Relaxed structures: amorphous As27Ge19Te40Se14

A learned potential made each cell by melting and quenching, and DFT then relaxed it at 0 K.

A cell of the glass, with its volume free (As26Ge19Se14Te39), relaxed in r2SCAN+rVV10:
98
Lattice="14.51 0 0 0 14.51 0 0 0 14.51" pbc="T T T"
Ge 8.614 6.566 0.29
Ge 4.969 5.944 0.41
Te 1.788 9.159 0.376
As 10.745 11.742 0.406
Ge 11.859 1.57 0.513
Se 3.121 13.084 0.452
Te 9.618 2.928 0.774
Te 9.083 13.738 0.804
Se 5.147 8.267 0.922
Se 14.09 12.563 1.034
Te 5.857 1.031 1.119
Se 7.016 5.129 1.389
Se 9.199 8.587 1.469
Se 3.092 5.192 1.676
Se 13.512 7.463 1.743
Ge 1.633 11.465 1.728
Ge 11.902 5.747 1.844
Te 1.961 1.558 2.488
Te 13.793 3.927 2.451
As 12.463 0.544 2.701
Te 5.164 11.475 2.697
Ge 12.347 9.333 2.763
As 6.571 13.669 2.888
Ge 3.664 3.404 3.215
Ge 10.259 14.038 3.161
As 5.979 2.488 3.309
Se 10.397 5.844 3.711
Se 14.436 10.422 3.723
As 11.582 2.586 3.801
As 2.923 11.961 3.878
Ge 3.113 14.461 4.203
Te 10.72 11.787 4.459
As 5.479 0.457 4.7
Te 9.177 1.283 4.746
Ge 11.667 7.639 4.709
Te 3.847 8.292 4.933
Te 6.8 5.627 5.159
Se 2.884 4.235 5.314
Ge 1.662 9.722 5.252
Te 7.263 9.767 5.497
Se 13.346 6.164 5.692
Te 13.116 2.386 5.928
As 0.235 13.086 6.143
Te 7.663 13.577 6.428
Te 2.063 0.393 6.538
Ge 4.877 4.566 6.643
Ge 11.615 0.372 6.828
Te 0.326 7.901 6.832
As 10.157 12.573 6.901
Te 10.383 7.77 7.128
As 13.416 10.179 7.122
Ge 7.969 6.516 7.326
Ge 9.16 10.235 7.285
As 1.208 11.115 7.314
Te 5.29 11.955 7.262
Te 5.265 2.181 7.471
Ge 3.972 8.585 7.647
As 6.519 8.526 7.668
As 10.629 3.937 8.157
Te 13.521 13.663 8.367
Te 4.106 6.062 8.615
Te 10.421 1.464 8.973
Te 14.435 4.634 9.055
Te 3.746 13.362 9.059
Te 8.331 4.767 9.23
Te 7.153 1.234 9.634
Te 7.858 9.792 9.554
As 13.411 7.559 9.737
Te 12.735 10.124 9.679
As 12.1 4.17 10.25
Te 2.078 3.252 10.285
As 4.95 1.95 10.94
Te 9.834 12.258 10.898
As 0.993 7.928 11.102
Te 11.591 6.57 11.26
Te 4.459 9.052 11.311
As 5.058 12.688 11.278
Te 14.03 1.439 11.517
Te 1.149 11.972 11.725
Te 8.108 14.147 11.974
Se 4.328 0.152 12.477
As 4.724 5.512 12.455
Te 11.476 0.618 12.627
As 2.556 4.284 12.733
Se 7.734 7.215 12.658
As 3.556 11.259 12.678
As 11.828 12.271 12.724
Te 6.155 3.352 12.849
Ge 0.274 9.629 12.804
Te 0.742 6.148 12.99
Te 12.219 9.466 13.043
Ge 6.106 8.868 13.342
As 1.005 1.578 13.651
As 9.279 9.948 13.949
Se 7.087 10.973 13.879
Ge 1.023 13.618 14.007
As 10.624 5.144 14.3
As 13.674 3.103 14.431

A cell of the glass, with its volume free (As28Ge19Se14Te41), relaxed in r2SCAN+rVV10:
102
Lattice="14.834 0 0 0 14.834 0 0 0 14.834" pbc="T T T"
Se 1.809 6.569 0.114
As 4.611 11.364 0.435
Ge 8.535 2.818 0.481
Te 2.056 2.61 0.63
As 6.093 8.04 0.834
As 6.852 12.255 1.048
As 13.829 8.763 1.119
Ge 7.771 9.979 1.2
Te 12.217 12.352 1.281
Ge 1.36 0.211 1.421
As 11.498 5.539 1.39
As 4.525 2.509 1.504
Te 13.878 4.177 1.51
As 11.736 9.877 1.898
Ge 6.531 5.771 2.011
Te 10.511 0.35 2.116
Te 4.263 9.398 2.144
Se 3.389 13.957 2.062
Te 9.562 2.944 2.869
Te 4.467 4.641 3.113
Te 6.75 0.296 3.206
Te 0.934 11.235 3.228
Te 14.439 0.543 3.327
Ge 13.75 12.859 3.345
As 4.195 0.955 3.433
Te 8.576 6.044 3.42
Se 8.526 9.662 3.423
As 6.324 12.527 3.456
Se 11.861 6.569 3.574
Ge 14.117 5.719 3.723
As 8.745 12.064 3.901
Te 1.176 7.444 4.044
As 12.017 9.717 4.391
Ge 14.459 9.483 4.674
Te 5.179 7.339 5.123
Te 12.174 12.175 5.299
Te 14.496 3.851 5.515
Te 9.57 0.214 6.089
Se 3.163 12.034 6.113
Te 6.284 3.499 6.201
Te 10.515 4.046 6.315
As 6.724 10.196 6.32
As 8.9 11.386 6.286
As 3.721 3.844 6.547
Te 0.818 13.851 6.506
Te 13.248 0.607 6.563
Te 2.631 9.519 6.583
Se 6.041 14.116 6.609
Te 7.74 7.862 6.839
As 12.482 6.938 6.971
As 0.084 9.993 7.049
Te 3.667 6.412 7.235
As 12.837 4.525 7.43
As 8.173 13.391 7.535
Ge 9.606 2.12 7.87
Ge 4.62 12.724 7.892
As 14.449 7.845 8.265
Te 7.365 3.124 8.778
Te 5.93 10.674 8.793
As 3.306 3.119 8.902
Ge 12.537 0.033 8.963
As 9.173 8.836 8.982
Ge 11.193 7.449 9.057
Ge 1.232 13.577 9.059
Se 1.367 4.512 9.16
Te 11.076 12.652 9.294
Se 3.522 14.186 9.441
Se 12.9 8.969 9.768
As 11 1.739 9.898
Te 0.839 11.199 10.107
Te 4.926 4.704 10.259
Se 7.593 7.617 10.333
Te 14.629 0.371 10.466
Ge 9.901 14.5 10.722
Te 10.919 5.553 10.847
Te 7.286 14.376 10.754
Te 2.141 7.69 10.981
Ge 1.955 4.996 11.563
As 8.472 5.838 11.582
Se 4.534 11.636 11.564
As 7.412 1.868 11.992
Te 4.923 2.675 12.151
Se 14.323 4.746 12.188
Ge 2.235 11.801 12.209
Te 7.886 11.135 12.497
Te 2.268 14.322 12.906
Te 10.905 13.703 12.988
Ge 5.52 10.252 13.218
As 5.13 7.822 13.326
Ge 2.662 8.235 13.418
Te 14.173 9.868 13.593
Se 10.427 3.058 13.811
Te 13.854 1.479 13.903
Te 9.626 9.65 14.126
Ge 14.475 5.85 14.221
Te 8.683 6.839 14.172
As 1.805 10.449 14.234
Te 7.307 0.717 14.366
As 0.148 13.97 14.392
Ge 11.342 0.951 14.517
As 12.478 7.227 14.569
Se 6.986 4.616 14.711

A cell of the glass, with its volume free (As26Ge19Se14Te39), relaxed in r2SCAN+rVV10:
98
Lattice="14.7057 0 0 0 14.7057 0 0 0 14.7057" pbc="T T T"
As 2.903 11.763 0.074
As 10.504 5.455 0.159
As 1.209 8.318 0.225
Ge 9.416 7.704 0.329
As 0.742 1.785 0.498
Te 4.79 6.333 0.47
Se 7.608 0.727 0.867
As 4.837 8.869 0.99
Se 5.075 12.268 1.062
Te 11.197 2.091 1.812
As 1.238 14.469 1.801
As 12.205 9.277 2.241
Se 8.317 8.506 2.279
Se 11.799 11.628 2.32
Ge 10.354 4.536 2.439
Te 1.79 11.179 2.359
Ge 9.37 14.604 2.43
As 3.196 8.966 2.905
Te 14.235 4.195 3.017
Se 8.142 4.379 3.179
Te 13.717 14.416 3.297
Te 2.701 1.015 3.615
As 10.287 8.259 3.617
Se 3.882 5.334 3.931
Ge 12.036 4.802 4.232
Te 8.294 11.605 4.154
Te 7.707 0.723 4.481
Te 4.877 9.849 4.736
Ge 11.916 11.518 4.721
Ge 0.612 0.489 5.12
Ge 8.633 3.16 5.17
As 3.007 3.623 5.378
Ge 0.656 4.25 5.354
As 10.001 10.016 5.368
Te 14.368 10.751 5.378
Te 12.501 7.028 5.511
As 6.79 6.429 5.727
Te 11.147 2.944 5.886
Ge 8.818 13.479 5.885
Te 11.442 13.777 5.898
Ge 4.293 6.554 6.005
As 3.114 8.674 6.227
As 0.171 6.416 6.538
Te 0.956 12.892 6.616
Te 6.742 4.001 6.761
Te 4.246 14.173 6.819
Te 14.603 2.268 6.917
Te 3.201 4.899 7.74
Te 7.947 7.76 7.759
As 4.003 11.786 7.946
Ge 7.777 13.398 8.136
As 9.601 5.754 8.24
Te 6.508 11.133 8.384
Te 6.1 0.639 8.482
Te 14.04 5.296 8.769
Te 4.202 8.429 8.846
Te 12.55 9.132 8.778
Ge 11.8 6.676 9.197
As 1.552 8.601 9.287
Te 14.065 12.55 9.318
Te 9.932 13.788 9.523
Te 12.969 0.901 9.749
Te 9.072 2.633 9.694
As 6.249 5.381 9.737
As 11.7 3.232 9.758
Ge 1.32 10.959 10.25
Se 3.289 12.315 10.224
Te 9.278 9.967 10.339
As 8.672 5.202 10.484
As 2.526 1.384 10.678
Se 5.732 3.377 11.058
Ge 11.685 9.361 11.31
Ge 8.585 0.439 11.365
Te 5.214 7.124 11.404
Se 1.718 7.506 11.411
Ge 0.156 1.594 11.467
Te 3.233 3.771 11.499
Te 11.74 6.412 11.835
Te 12.855 11.859 11.853
Se 14.38 3.825 12.148
As 11.948 3.737 12.166
Se 5.709 10.706 12.202
Te 5.662 0.014 12.442
Ge 7.943 9.983 12.557
As 0.523 10.907 12.607
As 14.644 8.477 12.732
As 3.026 14.577 12.707
Te 10.717 0.623 12.914
Se 7.835 7.681 13.286
Te 14.424 0.06 13.547
Ge 6.24 12.5 13.705
As 3.238 9.405 13.917
Se 8.602 4.201 14.07
Te 8.725 11.897 14.162
Ge 9.369 1.978 14.629
Te 2.094 5.856 14.622
Te 3.35 1.539 14.657
Se 11.44 8.998 14.697

A cell of the glass, with its volume free (As28Ge19Se14Te41), relaxed in r2SCAN+rVV10:
102
Lattice="14.7475 0 0 0 14.7475 0 0 0 14.7475" pbc="T T T"
Te 10.958 6.15 0.241
As 12.696 12.477 0.177
As 0.528 4.608 0.315
Ge 11.668 8.688 0.27
Te 4.801 4.932 0.376
Te 6.429 11.67 0.448
Ge 1.852 12.214 0.381
As 0.59 8.131 0.628
As 14.681 13.797 0.743
Ge 8.444 6.254 0.858
Te 3.832 13.918 0.911
As 13.852 6.264 1.394
Te 13.299 2.498 1.683
Se 8.098 8.362 1.898
Te 9.563 14.738 1.864
As 10.287 11.17 2.294
Se 12.153 9.643 2.418
As 11.647 13.26 2.374
As 10.536 3.869 2.55
Te 4.038 8.351 2.506
Se 8.176 4.728 2.644
As 5.268 5.94 2.699
Te 5.959 1.283 2.795
Ge 5.683 10.772 2.847
Te 1.639 11.114 2.767
Te 1.805 0.824 3.107
Te 2.745 4.8 3.238
Ge 3.848 12.466 3.155
Ge 9.754 1.803 3.776
Ge 13.821 5.863 3.808
As 3.946 1.329 4.513
Se 0.258 3.978 4.465
Te 11.31 5.46 4.524
Ge 2.59 7.124 4.473
As 7.461 2.375 4.662
Te 9.655 10.547 4.755
Te 7.215 11.714 4.809
Te 0.134 8.013 4.895
As 4.25 13.733 5.265
As 11.411 1.457 5.605
Te 11.705 13.63 5.56
Te 0.729 0.913 5.682
Te 7.31 7.665 5.691
Se 4.103 10.388 5.986
Te 0.674 11.727 6.155
Te 7.346 0.64 6.62
Te 4.787 4.574 6.631
As 2.234 13.753 6.689
As 3.385 6.744 6.821
Ge 5.146 8.463 6.866
Ge 7.315 5.347 7.014
Te 13.616 3.845 7.26
Te 10.265 7.829 7.316
Ge 9.698 1.425 7.448
Ge 2.19 9.883 7.499
As 1.302 4.378 7.969
Ge 11.981 13.6 8.153
As 9.972 3.731 8.378
Se 12.33 11.222 8.404
Te 2.332 2.086 8.888
Te 12.587 7.544 8.91
Ge 14.701 12.193 8.889
Se 13.986 14.606 8.852
As 6.971 10.701 9.076
Se 10.039 14.518 9.171
As 5.354 8.804 9.294
Te 6.742 6.532 9.508
Te 3.135 11.667 9.501
Te 12.189 3.063 9.636
Ge 9.081 7.738 9.633
Te 5.624 14.231 9.939
Te 8.065 3.249 10.121
As 4.264 3.232 10.226
As 0.839 5.436 10.167
Se 0.356 9.036 10.247
Se 8.756 9.93 10.5
Ge 12.714 9.754 10.59
Te 3.388 5.684 10.688
As 5.857 11.872 11.057
Te 10.745 6.529 11.267
Ge 1.588 10.691 11.4
As 7.644 0.217 11.501
Te 0.451 3.236 11.512
Se 14.681 12.34 11.86
Te 1.82 14.216 11.97
Ge 8.912 4.763 12.14
Se 7.872 12.691 12.331
As 13.022 0.93 12.441
Te 3.72 2.108 12.611
Te 11.428 13.731 13.031
As 13.673 4.685 13.148
Te 6.22 8.185 13.09
Te 6.393 1.762 13.349
Te 2.798 10.187 13.616
Te 10.142 10.17 13.556
As 6.886 5.758 13.695
Se 13.647 8.822 13.72
As 0.368 0.735 13.769
Te 9.655 2.904 13.911
As 12.354 2.735 14.025
Se 1.704 6.566 13.953
Ge 7.823 9.568 14.638

A cell of the glass, with its volume free (As26Ge19Se14Te39), relaxed in r2SCAN+rVV10:
98
Lattice="14.5691 0 0 0 14.5691 0 0 0 14.5691" pbc="T T T"
Te 6.79 1.575 0.121
Ge 12.181 9.355 0.437
As 8.29 4.5 0.55
Ge 4.857 6.984 0.47
Te 9.783 10.525 0.469
Te 8.831 14.33 0.597
As 3.24 14.361 0.949
Te 11.845 6.84 1.139
As 13.586 1.222 1.168
Te 2.603 6.223 1.547
Ge 4.245 12.267 1.73
Te 6.565 8.439 1.829
As 0.951 2.572 2.031
Se 13.762 10.205 1.953
As 14.553 13.657 2.081
As 7.011 2.172 2.694
Te 11.184 3.753 2.689
As 7.103 4.705 2.753
Se 6.276 12.912 2.833
Te 10.758 12.713 2.861
As 1.928 0.426 2.977
Te 2.864 10.429 3.065
Se 4.713 1.971 3.452
Ge 12.333 10.749 3.836
Ge 9.306 5.149 3.922
Te 9.279 7.745 3.878
As 10.222 1.69 4.045
Ge 2.745 6.585 4.11
As 12.083 0.011 4.181
Ge 5.279 14.41 4.385
Se 1 8.082 4.634
Se 4.917 7.343 4.885
Te 11.623 8.521 5.341
Ge 3.842 11.104 5.402
Te 14.109 11.966 5.372
Se 3.495 13.472 5.649
Te 2.526 4.48 5.693
Te 6.431 10.582 5.676
Te 7.233 0.24 6.026
Te 13.623 3.447 6.013
Te 0.124 0.763 6.149
Ge 11.185 2.536 6.129
As 10.696 13.727 6.09
As 12.182 5.98 6.309
Se 6.465 4.13 6.572
Te 9.834 4.819 6.601
Ge 4.647 5.673 6.564
Ge 1.563 7.855 7.05
As 12.124 11.869 7.101
Ge 6.617 12.613 7.347
Te 2.73 10.348 7.596
Se 11.021 0.873 7.784
As 5.4 2.478 7.962
Te 13.775 8.875 7.952
Te 1.863 1.547 8.132
Se 8.328 8.284 8.149
As 5.968 9.002 8.293
Te 8.939 12.337 8.441
As 12.583 6.621 8.684
As 0.141 5.317 8.927
Te 4.566 6.762 8.915
As 7.547 1.736 8.972
As 4.882 13.367 9.002
Te 13.331 13.047 9.124
Se 11.641 3.593 9.545
Ge 8.729 10.078 9.667
Te 4.42 3.826 10.095
Te 0.373 1.558 10.446
As 6.441 0.126 10.459
Te 1.189 7.096 10.632
As 13.771 3.922 10.777
Te 7.705 3.559 10.871
Ge 4.861 11.757 10.919
Te 6.431 9.572 11.002
Te 10.935 9.945 11.042
Ge 11.591 12.552 11.04
Se 9.754 14.146 11.137
Te 4.17 1.23 11.262
Te 2.444 10.881 11.372
Ge 10.244 3.692 11.465
Ge 13.25 7.09 11.884
Te 10.028 6.288 12.008
Te 1.819 4.875 12.451
Te 13.692 9.611 12.906
Se 5.345 12.983 12.918
Se 4.03 8.002 13.025
Ge 10.532 0.345 13.263
Se 11.303 2.607 13.347
Te 12.453 13.104 13.486
As 0.265 0.771 13.591
Te 6.096 5.068 13.748
As 2.906 10.021 13.805
Te 14.078 5.635 14.06
As 8.111 8.667 14.244
Te 2.249 2.535 14.282
As 5.159 11.053 14.337
Ge 9.48 6.607 14.547
As 1.284 13.212 14.535

A cell of the glass, with its volume free (As28Ge19Se14Te41), relaxed in r2SCAN+rVV10:
102
Lattice="14.8732 0 0 0 14.8732 0 0 0 14.8732" pbc="T T T"
Te 3.727 1.478 0.099
Se 4.027 9.808 0.163
Se 7.836 12.375 0.173
Ge 6.216 4.316 0.424
Ge 13.145 4.822 0.424
Te 7.793 8.238 0.399
Te 4.191 5.897 0.738
Te 11.863 11.171 0.924
Te 8.775 4.555 0.96
Se 12.973 7.067 1.122
As 5.858 2.115 1.503
Ge 5.644 9.124 1.764
Se 11.936 3.375 1.877
Ge 9.491 11.913 1.909
As 0.859 9.948 2.137
Ge 3.636 12.596 2.092
As 1.326 1.147 2.46
Te 1.069 13.407 2.495
Te 0.95 7.407 2.818
Te 9.545 14.335 2.901
As 6.204 11.147 3.046
Te 5.138 7.08 3.325
Te 4.45 3.432 3.433
Se 4.88 14.233 3.415
Te 12.199 14.222 3.501
As 8.569 4.601 3.565
Te 8.572 10.104 3.615
As 13.891 10.802 3.643
As 10.367 6.347 3.736
Ge 3.337 1.045 3.881
Se 12.313 8.993 3.86
As 12.081 4.557 3.988
Te 14.579 2.098 4.385
As 10.179 2.899 4.438
As 4.65 10.465 4.904
Te 7.249 1.422 5.094
As 1.431 7.874 5.367
Te 0.734 10.44 5.559
Te 5.938 8.419 5.824
Te 2.662 4.944 6.021
Ge 5.428 3.127 6.144
Ge 12.474 8.259 6.131
As 7.672 12.777 6.113
Se 2.997 0.862 6.24
Ge 1.473 2.727 6.161
Te 7.314 5.308 6.243
As 14.336 6.598 6.238
As 10.337 6.914 6.189
As 10.941 11.627 6.213
Te 12.205 13.928 6.261
As 9.299 3.403 6.669
Te 5.279 12.075 6.884
As 7.179 0.031 7.288
As 11.145 4.879 7.389
As 12.577 10.297 7.578
Te 8.659 9.385 7.752
As 9.155 11.948 7.951
Te 14.571 2.345 8.22
Te 9.512 0.421 8.497
Ge 0.105 6.976 8.584
Ge 7.421 5.21 8.883
As 1.067 0.215 8.976
Se 2.407 6.48 9.025
Te 6.163 2.95 9.273
Te 10.964 9.267 9.353
As 3.114 1.581 9.496
Te 9.927 5.296 9.692
Te 5.874 7.135 9.757
Te 0.028 9.338 9.762
Se 13.695 5.788 10.227
Ge 8.101 1.553 10.393
Te 4.368 14.365 10.423
Ge 14.388 3.546 10.712
Ge 2.062 8.068 10.816
Te 11.756 1.38 11.042
As 14.718 14.619 11.068
As 7.844 8.039 11.217
Se 3.848 9.615 11.178
Te 1.208 12.308 11.239
Te 2.217 3.065 11.508
Te 7.137 10.55 11.581
Te 11.167 12.301 11.612
Te 6.64 0.099 12.019
As 9.622 2.756 11.95
Se 11.717 8.525 12.608
Te 6.469 4.595 12.697
As 1.124 1.005 12.801
Se 2.288 6.89 12.908
Ge 11.306 14.539 13.011
Ge 6.486 7.201 13.105
Ge 4.209 8.265 13.188
Se 11.831 5.015 13.307
As 13.951 2.245 13.432
Ge 10.818 10.542 13.497
Ge 8.379 10.444 13.831
Te 9.147 0.929 13.88
Te 1.45 12.118 13.945
As 11.063 7.041 14.408
Te 4.232 13.687 14.516
Te 14.668 9.825 14.598
Te 13.233 14.841 14.774
Se 0.362 3.78 14.853
